Relaxed structures from a DFT study of the reaction MoO2Cl* → MoO2* + Cl* (further dissociation; following MoO2Cl2 → MoO2Cl* + Cl*; the grafted Mo is bonded to one N and one Ti of the surface) on bare TiN(100)

They can include metastable forms and reference structures, such as a clean host or a free molecule. Learned potentials proposed many of the starting structures, and made any amorphous part.

A slab (Cl2MoN52O2Ti52), relaxed in r2SCAN+rVV10 with the first 52 atoms held:
109
Lattice="10.77 0 0 0 10.77 0 0 0 22.5" pbc="T T F"
N 0 0 6
Ti 2.071 0.414 6
N 4.142 0.828 6
Ti 6.214 1.243 6
N 8.285 1.657 6
Ti 10.356 2.071 6
N 1.657 2.485 6
Ti 3.728 2.9 6
N 5.799 3.314 6
Ti 7.87 3.728 6
N 9.942 4.142 6
Ti 1.243 4.557 6
N 3.314 4.971 6
Ti 5.385 5.385 6
N 7.456 5.799 6
Ti 9.527 6.214 6
N 0.828 6.628 6
Ti 2.9 7.042 6
N 4.971 7.456 6
Ti 7.042 7.87 6
N 9.113 8.285 6
Ti 0.414 8.699 6
N 2.485 9.113 6
Ti 4.557 9.527 6
N 6.628 9.942 6
Ti 8.699 10.356 6
Ti 0 0 8.112
N 2.071 0.414 8.112
Ti 4.142 0.828 8.112
N 6.214 1.243 8.112
Ti 8.285 1.657 8.112
N 10.356 2.071 8.112
Ti 1.657 2.485 8.112
N 3.728 2.9 8.112
Ti 5.799 3.314 8.112
N 7.87 3.728 8.112
Ti 9.942 4.142 8.112
N 1.243 4.557 8.112
Ti 3.314 4.971 8.112
N 5.385 5.385 8.112
Ti 7.456 5.799 8.112
N 9.527 6.214 8.112
Ti 0.828 6.628 8.112
N 2.9 7.042 8.112
Ti 4.971 7.456 8.112
N 7.042 7.87 8.112
Ti 9.113 8.285 8.112
N 0.414 8.699 8.112
Ti 2.485 9.113 8.112
N 4.557 9.527 8.112
Ti 6.628 9.942 8.112
N 8.699 10.356 8.112
Ti 2.089 0.413 10.218
Ti 10.333 2.071 10.219
N 1.652 2.491 10.242
Ti 3.746 2.88 10.23
Ti 7.856 3.734 10.237
N 9.941 4.143 10.245
Ti 1.236 4.589 10.214
N 3.319 4.968 10.242
Ti 5.405 5.393 10.204
Ti 9.527 6.21 10.222
Ti 2.876 7.038 10.215
N 4.967 7.46 10.244
Ti 7.056 7.843 10.209
N 9.113 8.287 10.244
Ti 0.416 8.665 10.216
N 2.487 9.111 10.242
Ti 4.57 9.551 10.232
Ti 8.678 10.37 10.228
N 0.002 10.763 10.242
N 4.135 0.826 10.281
Ti 6.218 1.246 10.285
N 8.293 1.663 10.281
N 5.798 3.318 10.255
N 7.46 5.797 10.27
N 0.824 6.627 10.264
N 6.629 9.935 10.253
Ti 1.642 2.497 12.229
Ti 9.944 4.173 12.245
Ti 3.291 4.982 12.228
Ti 4.978 7.441 12.228
Ti 9.126 8.265 12.238
Ti 2.484 9.085 12.24
Ti 0.013 10.754 12.227
N 6.214 1.244 12.263
N 3.702 2.918 12.335
Ti 5.79 3.371 12.311
N 7.888 3.742 12.306
N 1.249 4.551 12.331
N 5.37 5.383 12.337
N 9.531 6.216 12.31
N 2.91 7.04 12.334
N 7.041 7.882 12.34
N 0.41 8.703 12.333
N 4.541 9.499 12.338
Ti 6.635 9.893 12.311
N 8.727 10.34 12.331
N 2.045 0.402 12.387
N 10.381 2.082 12.386
Ti 4.009 0.803 12.472
Ti 8.419 1.68 12.48
Ti 7.46 5.808 12.505
Ti 0.835 6.632 12.491
Mo 6.217 1.242 14.165
O 4.425 0.889 14.413
O 8.013 1.593 14.407
Cl 7.457 5.798 14.793
Cl 0.834 6.629 14.79
